Relaxed structures from a DFT study of a free-standing (101) film of 6 cation layers cut from tetragonal (P42/nmc) Hf0.5Zr0.5O2; indexed on a 3.6 × 3.6 × 5.2 Å cell, Hf and Zr in alternate planes, bare, doped with 2 Gd for Hf and 1 O vacancy per 45 Å² cell

They can include metastable forms, forms that only their symmetry keeps from distorting, and reference structures, such as a clean host or a free molecule. Many lattices were held, and may come from another functional. Learned potentials proposed many of the starting structures, and made any amorphous part.

A film (2 Gd, 10 Hf, 47 O and 12 Zr atoms), relaxed in r2SCAN+rVV10:
71
Lattice="7.1594 0 0 3.5797 6.2971 0 0 0 30.5" pbc="T T F"
O 3.593 0.28 6.999
O 7.136 0.282 7.008
O 5.352 3.781 7.188
O 8.936 3.766 7.196
Hf 3.569 4.692 7.828
Hf 7.141 4.694 7.83
Zr 5.345 1.434 7.906
Zr 1.764 1.476 7.919
O 3.564 2.361 8.498
O 7.136 2.371 8.491
O 5.366 5.88 8.727
O 8.934 5.866 8.744
O 3.575 4.486 9.89
O 7.142 4.485 9.898
O 1.767 1.718 10.138
O 5.352 1.706 10.147
Hf 3.563 2.601 10.736
Hf 7.135 2.601 10.735
Zr 5.35 5.71 10.781
Zr 8.928 5.72 10.802
O 3.552 0.308 11.378
O 7.148 0.3 11.385
O 5.351 3.817 11.623
O 8.941 3.814 11.618
O 3.571 2.407 12.819
O 7.139 2.409 12.813
O 5.354 5.938 13.125
O 8.928 5.97 13.109
Hf 3.551 0.536 13.689
Hf 7.15 0.535 13.689
Zr 5.351 3.691 13.719
Zr 8.931 3.653 13.7
O 3.54 4.536 14.313
O 7.164 4.53 14.319
O 1.77 1.778 14.55
O 5.359 1.769 14.549
O 3.498 0.348 15.758
O 7.211 0.345 15.763
O 5.35 3.993 16.014
O 8.934 3.853 16.062
Zr 5.354 1.579 16.576
Hf 7.165 4.758 16.649
Zr 1.773 1.623 16.656
Hf 3.537 4.757 16.65
O 3.627 2.52 17.182
O 7.079 2.525 17.178
O 8.93 5.979 17.369
O 5.361 6.019 17.607
O 3.388 4.588 18.804
O 7.322 4.585 18.809
O 5.356 1.684 18.88
O 1.773 2.161 18.859
Hf 3.625 2.621 19.509
Hf 7.082 2.623 19.513
Zr 8.934 5.948 19.525
Zr 5.355 5.702 19.659
O 3.504 0.541 20.087
O 7.206 0.541 20.091
O 5.351 3.735 20.314
O 3.198 2.817 21.447
O 7.498 2.823 21.454
O 8.934 5.539 21.543
O 5.358 5.816 21.729
Gd 3.539 0.626 22.519
Gd 7.171 0.62 22.52
Zr 5.365 3.83 22.543
Zr 8.938 3.667 22.769
O 5.356 1.86 23.061
O 3.631 4.591 23.393
O 7.085 4.595 23.401
O 1.775 1.774 23.501

A film (2 Gd, 10 Hf, 47 O and 12 Zr atoms), relaxed in r2SCAN+rVV10:
71
Lattice="7.1594 0 0 3.5797 6.2971 0 0 0 30.5" pbc="T T F"
O 3.559 0.242 7
O 7.156 0.242 7
O 5.355 3.731 7.193
O 8.935 3.739 7.188
Hf 3.564 4.654 7.826
Hf 7.147 4.655 7.826
Zr 1.773 1.405 7.908
Zr 5.353 1.427 7.913
O 3.561 2.326 8.492
O 7.147 2.326 8.492
O 5.356 5.831 8.739
O 8.936 5.837 8.729
O 3.563 4.446 9.891
O 7.148 4.446 9.892
O 1.775 1.669 10.145
O 5.355 1.678 10.136
Hf 3.563 2.562 10.732
Hf 7.147 2.562 10.732
Zr 5.357 5.679 10.799
Zr 8.936 5.671 10.782
O 3.574 0.264 11.379
O 7.137 0.264 11.379
O 5.355 3.774 11.617
O 8.935 3.778 11.621
O 3.558 2.368 12.814
O 7.151 2.368 12.813
O 5.355 5.932 13.106
O 8.934 5.899 13.123
Hf 3.574 0.496 13.686
Hf 7.136 0.496 13.686
Zr 5.354 3.612 13.698
Zr 8.934 3.651 13.717
O 3.587 4.494 14.313
O 7.122 4.493 14.314
O 1.774 1.73 14.547
O 5.354 1.739 14.548
O 3.631 0.306 15.758
O 7.077 0.307 15.758
O 8.934 3.954 16.011
O 5.354 3.813 16.061
Zr 1.773 1.539 16.574
Hf 3.589 4.717 16.649
Hf 7.12 4.718 16.649
Zr 5.354 1.583 16.655
O 3.499 2.482 17.18
O 7.208 2.483 17.18
O 5.354 5.939 17.367
O 8.934 5.979 17.607
O 3.741 4.546 18.806
O 6.968 4.546 18.806
O 1.773 1.643 18.88
O 5.354 2.123 18.857
Hf 3.502 2.581 19.51
Hf 7.205 2.582 19.512
Zr 5.353 5.907 19.524
Zr 8.934 5.661 19.658
O 3.626 0.5 20.087
O 7.081 0.5 20.088
O 8.934 3.694 20.314
O 3.926 2.777 21.449
O 6.786 2.779 21.453
O 5.353 5.498 21.541
O 8.932 5.773 21.729
Gd 3.589 0.581 22.517
Gd 7.117 0.581 22.517
Zr 8.929 3.788 22.543
Zr 5.351 3.625 22.769
O 1.774 1.819 23.059
O 3.5 4.55 23.395
O 7.205 4.552 23.396
O 5.353 1.732 23.5

A film (2 Gd, 10 Hf, 47 O and 12 Zr atoms), relaxed in r2SCAN+rVV10:
71
Lattice="7.1594 0 0 3.5797 6.2971 0 0 0 30.8" pbc="T T F"
O 7.649 6.038 6.993
O 7.161 0.311 7.072
O 5.149 3.557 7.209
O 8.942 3.536 7.608
Zr 5.222 1.15 7.851
Hf 6.911 4.421 7.956
Hf 3.558 4.677 8.001
Zr 1.459 1.481 8.175
O 6.851 2.366 8.739
O 5.359 5.75 8.673
O 3.504 1.69 8.793
O 9.396 5.945 9.13
O 3.995 4.04 9.9
O 7.166 4.586 9.968
O 1.474 1.498 10.278
Zr 5.237 5.58 10.845
O 5.321 1.628 10.907
Hf 3.34 2.369 10.904
Hf 7.031 2.708 11.005
Zr 8.713 5.787 11.097
O 8.927 3.748 11.597
O 3.277 0.335 11.654
O 3.531 5.955 11.797
O 5.826 4.023 12.071
O 7.586 2.042 12.878
O 3.586 2.586 12.942
O 8.656 5.814 13.273
Zr 8.836 3.596 13.791
Hf 6.924 0.388 13.907
O 5.344 5.948 13.882
Hf 3.484 0.716 13.991
Zr 5.143 3.8 14.067
O 5.361 1.776 14.59
O 3.299 4.638 14.623
O 7.125 3.979 14.754
O 2.257 2.043 15.044
O 4.031 0.069 15.867
O 7.168 0.598 15.929
O 5.091 3.828 16.248
Zr 5.271 1.608 16.805
O 8.93 3.974 16.831
Hf 6.939 4.699 16.854
Zr 1.593 1.841 17.031
Hf 3.489 5.022 16.971
O 5.386 6.091 17.516
O 6.903 2.664 17.598
O 3.554 2.006 17.744
O 5.882 0.058 18.051
O 3.999 4.401 18.861
O 7.196 4.919 18.891
O 1.535 1.865 19.228
Zr 5.299 5.961 19.669
O 5.369 1.979 19.785
Hf 3.4 2.691 19.915
Hf 7.076 3.081 19.908
Zr 8.828 6.117 20.08
O 8.983 4.035 20.521
O 3.348 0.606 20.597
O 0.133 0.203 20.776
O 5.741 4.452 20.965
O 7.164 2.641 21.892
O 3.68 2.797 21.962
O 8.887 6.055 22.157
Gd 8.956 3.857 22.816
Zr 7.073 0.763 22.877
Zr 5.444 3.768 22.897
Gd 3.612 0.764 23.104
O 3.922 5.071 23.451
O 1.618 1.577 23.623
O 6.966 4.828 23.646
O 5.519 1.851 23.807

A film (2 Gd, 10 Hf, 47 O and 12 Zr atoms), relaxed in r2SCAN+rVV10:
71
Lattice="7.1594 0 0 3.5797 6.2971 0 0 0 30.5" pbc="T T F"
O 3.546 0.258 7.018
O 7.136 0.263 6.988
O 5.358 3.744 7.193
O 8.914 3.755 7.185
Hf 3.553 4.674 7.835
Hf 7.138 4.665 7.82
Zr 1.77 1.42 7.906
Zr 5.349 1.442 7.915
O 7.143 2.327 8.52
O 3.552 2.365 8.465
O 5.316 5.845 8.734
O 8.948 5.848 8.731
O 3.558 4.457 9.914
O 7.129 4.471 9.875
O 1.791 1.676 10.141
O 5.326 1.692 10.13
Hf 3.555 2.576 10.727
Hf 7.143 2.573 10.733
Zr 5.351 5.69 10.794
Zr 8.927 5.684 10.785
O 7.13 0.315 11.331
O 3.567 0.251 11.422
O 5.382 3.777 11.62
O 8.884 3.787 11.612
O 3.53 2.394 12.786
O 7.158 2.377 12.852
O 5.312 5.931 13.096
O 8.966 5.901 13.12
Hf 3.565 0.5 13.694
Hf 7.135 0.51 13.674
Zr 5.351 3.631 13.698
Zr 8.927 3.636 13.715
O 7.12 4.557 14.241
O 3.578 4.45 14.389
O 5.269 1.745 14.534
O 1.845 1.722 14.573
O 7.097 0.359 15.692
O 3.614 0.296 15.813
O 8.859 3.884 16.004
O 5.423 3.817 16.064
Zr 1.772 1.568 16.621
Zr 5.35 1.588 16.627
Hf 3.564 4.72 16.618
Hf 7.132 4.735 16.647
O 3.532 2.534 17.127
O 7.169 2.396 17.346
O 5.231 5.96 17.415
O 9.102 5.953 17.475
O 7.221 4.716 18.722
O 3.494 4.509 18.826
O 5.165 1.644 18.96
O 1.955 1.714 19.182
Zr 8.934 5.777 19.504
Gd 7.134 2.629 19.703
Gd 5.375 5.809 19.653
Zr 3.605 2.676 19.776
O 5.342 3.759 20.569
O 3.841 0.247 20.741
O 6.901 0.348 20.657
O 8.924 3.996 20.772
O 3.635 2.548 21.965
O 7.018 2.564 22.127
O 5.331 5.805 22.075
Zr 5.341 3.839 22.528
Hf 3.504 0.533 22.704
Hf 7.189 0.561 22.687
Zr 8.906 3.567 22.741
O 3.374 4.771 23.301
O 7.3 4.797 23.32
O 5.341 0.893 23.42
O 1.782 1.572 23.512

A film (2 Gd, 10 Hf, 47 O and 12 Zr atoms), relaxed in r2SCAN+rVV10:
71
Lattice="7.1594 0 0 3.5797 6.2971 0 0 0 30.5" pbc="T T F"
O 3.619 0.268 7.01
O 7.192 0.268 7.01
O 5.397 3.765 7.196
O 8.976 3.755 7.201
Hf 3.609 4.679 7.837
Hf 7.186 4.679 7.837
Zr 1.808 1.45 7.922
Zr 5.388 1.431 7.916
O 3.608 2.354 8.501
O 7.179 2.353 8.502
O 5.4 5.859 8.741
O 8.98 5.857 8.744
O 3.602 4.472 9.903
O 7.195 4.472 9.902
O 1.815 1.705 10.141
O 5.394 1.69 10.152
Hf 3.608 2.585 10.739
Hf 7.18 2.585 10.739
Zr 5.396 5.697 10.794
Zr 8.976 5.7 10.806
O 3.597 0.293 11.387
O 7.195 0.294 11.385
O 5.398 3.801 11.618
O 8.976 3.79 11.634
O 3.629 2.395 12.827
O 7.163 2.395 12.829
O 5.396 5.921 13.131
O 8.976 5.952 13.103
Hf 3.602 0.518 13.696
Hf 7.19 0.518 13.696
Zr 5.397 3.648 13.718
Zr 8.977 3.636 13.714
O 3.585 4.527 14.32
O 7.207 4.528 14.318
O 5.394 1.733 14.571
O 1.817 1.755 14.552
O 3.579 0.352 15.77
O 7.212 0.353 15.769
O 5.396 3.881 15.972
O 8.974 3.835 16.075
Zr 5.394 1.586 16.616
Hf 3.611 4.742 16.624
Hf 7.179 4.742 16.624
Zr 1.814 1.596 16.667
O 3.658 2.52 17.26
O 7.131 2.519 17.261
O 5.393 5.886 17.417
O 8.975 5.964 17.438
O 3.573 4.764 18.769
O 7.215 4.765 18.768
O 1.816 1.585 18.879
O 5.394 1.496 19.199
Zr 5.394 5.83 19.482
Zr 8.973 5.785 19.546
Gd 3.587 2.649 19.734
Gd 7.203 2.648 19.734
O 8.974 3.897 20.519
O 0.272 0.318 20.663
O 3.358 0.316 20.663
O 5.395 4.008 20.741
O 8.975 5.909 21.945
O 3.46 2.605 22.093
O 7.33 2.605 22.095
Zr 8.975 3.955 22.498
Hf 3.657 0.601 22.664
Hf 7.133 0.601 22.664
Zr 5.395 3.612 22.722
O 3.74 4.836 23.279
O 7.05 4.836 23.279
O 1.816 0.825 23.391
O 5.395 1.62 23.49

A film (2 Gd, 10 Hf, 47 O and 12 Zr atoms), relaxed in r2SCAN+rVV10:
71
Lattice="7.1594 0 0 3.5797 6.2971 0 0 0 30.6" pbc="T T F"
O 3.578 0.297 7.001
O 7.196 0.297 6.999
O 5.383 3.794 7.173
O 8.961 3.774 7.191
Hf 3.596 4.703 7.825
Hf 7.17 4.703 7.824
Zr 1.796 1.464 7.909
Zr 5.376 1.463 7.902
O 3.607 2.386 8.489
O 7.154 2.384 8.491
O 5.383 5.868 8.739
O 8.966 5.886 8.712
O 3.567 4.5 9.896
O 7.202 4.501 9.895
O 1.803 1.73 10.108
O 5.381 1.69 10.145
Hf 3.597 2.603 10.725
Hf 7.167 2.603 10.725
Zr 5.385 5.708 10.792
Zr 8.965 5.721 10.784
O 3.571 0.328 11.381
O 7.197 0.329 11.379
O 5.385 3.808 11.59
O 8.962 3.785 11.611
O 3.624 2.432 12.821
O 7.144 2.431 12.822
O 8.965 5.937 13.022
O 5.384 5.893 13.132
Hf 3.605 0.524 13.673
Hf 7.165 0.525 13.674
Zr 5.386 3.652 13.725
Zr 8.966 3.652 13.661
O 3.536 4.583 14.326
O 7.234 4.583 14.325
O 1.805 1.732 14.483
O 5.383 1.651 14.467
O 3.566 0.543 15.81
O 7.202 0.543 15.809
O 5.385 3.638 15.936
O 8.964 3.539 16.288
Zr 1.803 1.525 16.583
Zr 5.383 1.597 16.559
Gd 3.614 4.719 16.77
Gd 7.155 4.72 16.769
O 5.384 5.962 17.53
O 8.965 6.073 17.744
O 3.856 2.345 17.783
O 6.915 2.343 17.781
O 1.806 1.637 19.162
O 3.725 4.675 19.157
O 7.045 4.675 19.155
Zr 5.385 5.926 19.585
Zr 8.964 5.691 19.747
Hf 3.504 2.674 19.805
Hf 7.266 2.674 19.804
O 3.832 0.637 20.37
O 6.936 0.639 20.368
O 8.964 3.749 20.466
O 5.385 3.108 20.577
O 5.383 5.749 21.626
O 3.316 2.492 21.998
O 7.454 2.491 21.999
O 8.967 5.708 22
Hf 3.49 0.464 22.575
Hf 7.28 0.464 22.574
Zr 5.385 3.483 22.642
Zr 8.966 3.816 22.662
O 5.384 1.548 23.313
O 3.715 4.645 23.343
O 7.055 4.647 23.34
O 1.806 1 23.601

A film (2 Gd, 10 Hf, 47 O and 12 Zr atoms), relaxed in r2SCAN+rVV10:
71
Lattice="7.1594 0 0 3.5797 6.2971 0 0 0 30.8" pbc="T T F"
O 3.913 0.253 6.988
O 5.122 4.386 7.157
O 8.808 3.629 7.275
O 7.103 0.407 7.639
Hf 6.912 4.87 7.924
Hf 3.355 4.584 8.027
Zr 5.227 1.166 8.231
Zr 1.463 1.785 8.237
O 3.592 2.489 8.633
O 6.723 2.784 8.724
O 8.72 5.539 9.008
O 5.876 6.16 9.177
O 1.568 2.347 10.126
O 3.697 4.665 10.058
O 5.275 1.374 10.354
Hf 3.54 2.548 10.809
Hf 6.891 2.523 11.062
O 7.281 4.593 11.05
Zr 9.176 5.499 11.154
Zr 5.44 5.602 11.212
O 7.328 0.525 11.544
O 3.156 0.852 11.803
O 5.126 3.481 11.861
O 2.447 3.677 12.135
O 7.186 2.595 13.116
O 9.136 5.912 13.206
O 5.183 5.682 13.359
Gd 3.595 0.513 14.039
Hf 7.215 0.686 13.977
Zr 8.92 3.701 14.128
Zr 5.524 3.712 14.198
O 7.242 4.699 14.64
O 1.831 1.751 14.682
O 3.613 4.091 14.703
O 5.378 1.729 14.752
O 7.22 0.406 15.949
O 3.554 0.398 16.271
O 5.633 3.746 16.342
O 8.764 3.695 16.407
Zr 5.399 1.553 17.04
Gd 3.609 4.69 17.049
Zr 1.829 1.569 17.113
Hf 7.205 4.842 17.114
O 3.651 2.464 17.662
O 7.153 2.19 17.837
O 5.396 5.928 17.947
O 8.973 5.957 17.89
O 7.219 4.51 19.111
O 3.566 4.55 19.329
O 1.879 1.785 19.357
O 5.34 1.703 19.455
Hf 3.618 2.633 20.009
Hf 7.184 2.601 20.019
Zr 5.387 5.717 20.065
Zr 8.99 5.742 20.064
O 7.224 0.433 20.631
O 3.579 0.307 20.701
O 5.486 3.818 20.873
O 8.851 3.815 20.925
O 3.612 2.481 22.036
O 7.134 2.432 22.125
O 9.016 5.999 22.243
O 5.361 5.932 22.291
Hf 3.614 0.563 22.854
Hf 7.212 0.552 22.861
Zr 5.382 3.605 22.979
Zr 8.959 3.627 22.986
O 3.582 4.583 23.622
O 7.195 4.639 23.59
O 1.839 1.696 23.763
O 5.294 1.709 23.812

A film (2 Gd, 10 Hf, 47 O and 12 Zr atoms), relaxed in r2SCAN+rVV10:
71
Lattice="7.1594 0 0 3.5797 6.2971 0 0 0 30.9" pbc="T T F"
O 5.383 4.177 6.998
O 3.487 0.572 7.323
O 7.246 0.617 7.257
O 8.902 3.647 7.308
Zr 1.765 1.675 7.903
Hf 3.7 4.751 8.033
Hf 7.06 4.761 8.023
Zr 5.36 1.414 8.098
O 6.866 2.744 8.733
O 3.861 2.782 8.721
O 9.007 5.787 8.658
O 5.317 5.722 8.94
O 1.818 1.82 9.914
O 7.289 4.761 10.167
O 5.291 1.433 10.27
O 3.434 4.682 10.258
Hf 7.163 2.624 10.81
Hf 3.548 2.637 10.866
Zr 8.961 5.728 10.933
Zr 5.348 5.709 10.984
O 7.316 0.624 11.529
O 5.412 3.672 11.494
O 3.354 0.597 11.662
O 8.866 3.507 11.698
O 7.056 2.55 13.048
O 9.156 5.675 13.067
O 3.601 2.886 13.217
O 5.055 5.577 13.282
Hf 7.112 0.592 13.806
Zr 8.817 3.522 13.801
Gd 3.537 0.517 13.915
Zr 5.44 3.608 13.86
O 7.238 4.604 14.484
O 1.623 1.597 14.671
O 5.421 1.626 14.693
O 10.445 6.164 15.706
O 5.112 4 15.871
O 2.105 3.702 16.049
O 3.541 0.493 16.169
Zr 5.451 1.33 16.783
Gd 7.175 4.618 16.789
Zr 1.99 1.676 16.92
O 7.18 2.296 16.979
Hf 3.619 4.69 17.067
O 3.853 2.53 17.626
O 9.028 5.811 17.836
O 5.132 6.05 17.83
O 6.808 4.24 18.951
O 1.804 2.235 19.06
O 3.567 4.53 19.247
O 5.653 1.696 19.27
Hf 3.793 2.497 19.776
O 3.619 0.381 19.933
Zr 5.502 5.543 19.853
Zr 9.146 5.908 19.95
Hf 7.288 2.669 20.092
O 0.29 0.473 20.584
O 5.303 3.669 20.926
O 8.555 4.193 21.002
O 3.123 2.294 21.734
O 5.426 0.276 22.101
O 5.68 5.913 22.106
O 7.15 2.494 22.223
Hf 0.323 0.474 22.663
Zr 8.963 3.589 22.913
Hf 3.686 0.798 23
Zr 5.569 3.825 22.954
O 3.579 4.78 23.292
O 7.355 4.733 23.674
O 1.77 1.6 23.794
O 4.798 2.226 23.902
